Relaxed surfaces of CePt4In (F-43m)

Miller indices refer to the conventional cell with roughly a = 7.7 Å. A slab's termination, or an adsorbate's site, needn't be the most stable one. Unless it was free, the lattice is the bulk crystal's, which may come from another functional.

A (100) slab (4 Ce, 4 In and 16 Pt atoms), relaxed in RPBE with the first 10 atoms held:
24
Lattice="7.7289 0 0 0 7.7289 0 0 0 23.3089" pbc="T T F"
Pt 6.767 0.962 10.692
Pt 4.827 2.902 10.692
Pt 2.902 4.827 10.692
Pt 0.962 6.767 10.692
Ce 3.864 0 11.654
Ce 0 3.864 11.654
Pt 0.962 0.962 12.617
Pt 2.902 2.902 12.617
Pt 4.827 4.827 12.617
Pt 6.767 6.767 12.617
Ce 0 0 8.169
Pt 4.921 0.747 8.798
Pt 6.982 2.808 8.798
Pt 0.747 4.921 8.798
Pt 2.808 6.982 8.798
In 2.376 2.376 9.131
In 5.353 5.353 9.131
In 6.241 1.488 14.178
In 1.488 6.241 14.178
Pt 3.117 1.056 14.511
Pt 1.056 3.117 14.511
Pt 6.673 4.612 14.511
Pt 4.612 6.673 14.511
Ce 3.864 3.864 15.14

A (100) slab with C added as an adsorbate (1 C, 4 Ce, 4 In and 16 Pt atoms), relaxed in RPBE with the first 13 atoms held:
25
Lattice="7.7289 0 0 0 7.7289 0 0 0 23.3089" pbc="T T F"
Ce 0 0 6.919
Pt 4.921 0.747 7.548
Pt 6.982 2.808 7.548
Pt 0.747 4.921 7.548
Pt 2.808 6.982 7.548
In 2.376 2.376 7.881
In 5.353 5.353 7.881
Pt 6.767 0.962 9.442
Pt 4.827 2.902 9.442
Pt 2.902 4.827 9.442
Pt 0.962 6.767 9.442
Ce 3.864 0 10.404
Ce 0 3.864 10.404
Pt 2.821 2.915 11.235
Pt 4.897 4.747 11.333
Pt 0.951 0.912 11.375
Pt 6.715 6.789 11.373
In 6.144 1.543 12.905
Pt 3.306 1.211 13.246
Pt 4.637 6.649 13.238
In 1.68 6.689 13.154
Pt 0.968 2.811 13.269
Pt 6.891 4.891 13.274
Ce 3.613 4.076 13.87
C 1.015 4.651 13.946

A (100) slab with C added as an adsorbate (1 C, 4 Ce, 4 In and 16 Pt atoms), relaxed in RPBE with the first 13 atoms held:
25
Lattice="7.7289 0 0 0 7.7289 0 0 0 23.3089" pbc="T T F"
Ce 0 0 6.919
Pt 4.921 0.747 7.548
Pt 6.982 2.808 7.548
Pt 0.747 4.921 7.548
Pt 2.808 6.982 7.548
In 2.376 2.376 7.881
In 5.353 5.353 7.881
Pt 6.767 0.962 9.442
Pt 4.827 2.902 9.442
Pt 2.902 4.827 9.442
Pt 0.962 6.767 9.442
Ce 3.864 0 10.404
Ce 0 3.864 10.404
Pt 1.004 0.935 11.329
Pt 2.811 2.961 11.307
Pt 4.918 4.768 11.307
Pt 6.725 6.794 11.329
In 6.255 1.029 13.259
Pt 3.435 1.232 13.278
Pt 4.293 6.497 13.278
In 1.474 6.7 13.259
Pt 0.966 2.522 13.464
Pt 6.762 5.207 13.464
Ce 3.864 3.864 13.857
C 0 3.864 14.261

A (100) slab with CH3 added as an adsorbate (1 C, 4 Ce, 3 H, 4 In and 16 Pt atoms), relaxed in RPBE with the first 13 atoms held:
28
Lattice="7.7289 0 0 0 7.7289 0 0 0 23.3089" pbc="T T F"
Ce 0 0 6.919
Pt 4.921 0.747 7.548
Pt 6.982 2.808 7.548
Pt 0.747 4.921 7.548
Pt 2.808 6.982 7.548
In 2.376 2.376 7.881
In 5.353 5.353 7.881
Pt 6.767 0.962 9.442
Pt 4.827 2.902 9.442
Pt 2.902 4.827 9.442
Pt 0.962 6.767 9.442
Ce 3.864 0 10.404
Ce 0 3.864 10.404
Pt 2.819 2.873 11.174
Pt 4.868 4.802 11.257
Pt 6.796 6.667 11.432
Pt 0.936 0.945 11.467
In 6.184 1.448 12.785
In 1.515 6.205 12.84
Pt 0.986 3.31 13.112
Pt 3.125 1.203 13.228
Pt 4.455 6.696 13.154
Pt 6.487 4.755 13.487
Ce 3.834 3.86 13.817
C 6.314 4.22 15.548
H 5.62 3.38 15.782
H 7.271 3.897 15.975
H 5.971 5.111 16.099

A (100) slab (4 Ce, 4 In and 16 Pt atoms), relaxed in RPBE with the first 13 atoms held:
24
Lattice="7.7289 0 0 0 7.7289 0 0 0 23.3089" pbc="T T F"
Ce 0 0 6.919
Pt 4.921 0.747 7.548
Pt 6.982 2.808 7.548
Pt 0.747 4.921 7.548
Pt 2.808 6.982 7.548
In 2.376 2.376 7.881
In 5.353 5.353 7.881
Pt 6.767 0.962 9.442
Pt 4.827 2.902 9.442
Pt 2.902 4.827 9.442
Pt 0.962 6.767 9.442
Ce 3.864 0 10.404
Ce 0 3.864 10.404
Pt 2.861 2.861 11.178
Pt 4.868 4.868 11.178
Pt 0.959 0.958 11.473
Pt 6.771 6.77 11.474
In 6.21 1.52 12.887
In 1.522 6.208 12.884
Pt 3.216 1.138 13.206
Pt 1.137 3.216 13.205
Pt 6.591 4.513 13.205
Pt 4.513 6.593 13.205
Ce 3.865 3.864 13.809
